Relaxed crystal structures

NiIr3 (Pm-3m), relaxed in r2SCAN:
{"group": "Pm-3m", "cell": {"a": 3.784}, "sites": [["Ni", "1a", 0, 0, 0], ["Ir", "3c", 0, 0.5, 0.5]]}

HfNi3 (Pm-3m), relaxed in r2SCAN:
{"group": "Pm-3m", "cell": {"a": 3.695}, "sites": [["Hf", "1a", 0, 0, 0], ["Ni", "3c", 0, 0.5, 0.5]]}

NiBe3 (Pm-3m), relaxed in r2SCAN:
{"group": "Pm-3m", "cell": {"a": 3.225}, "sites": [["Ni", "1a", 0, 0, 0], ["Be", "3c", 0, 0.5, 0.5]]}

Ni2Be11 (I-43m), relaxed in r2SCAN:
{"group": "I-43m", "cell": {"a": 7.568}, "sites": [["Be", "8c", 0.1095, 0.1095, 0.1095], ["Ni", "8c", 0.8255, 0.8255, 0.8255], ["Be", "12e", 0.3513, 0, 0], ["Be", "24g", 0.3143, 0.3143, 0.0344]]}

Re3Ni (Pm-3m), relaxed in PBEsol:
{"group": "Pm-3m", "cell": {"a": 3.78}, "sites": [["Ni", "1a", 0, 0, 0], ["Re", "3c", 0, 0.5, 0.5]]}

Re3Ni (Pm-3m), relaxed in r2SCAN:
{"group": "Pm-3m", "cell": {"a": 3.792}, "sites": [["Ni", "1a", 0, 0, 0], ["Re", "3c", 0, 0.5, 0.5]]}
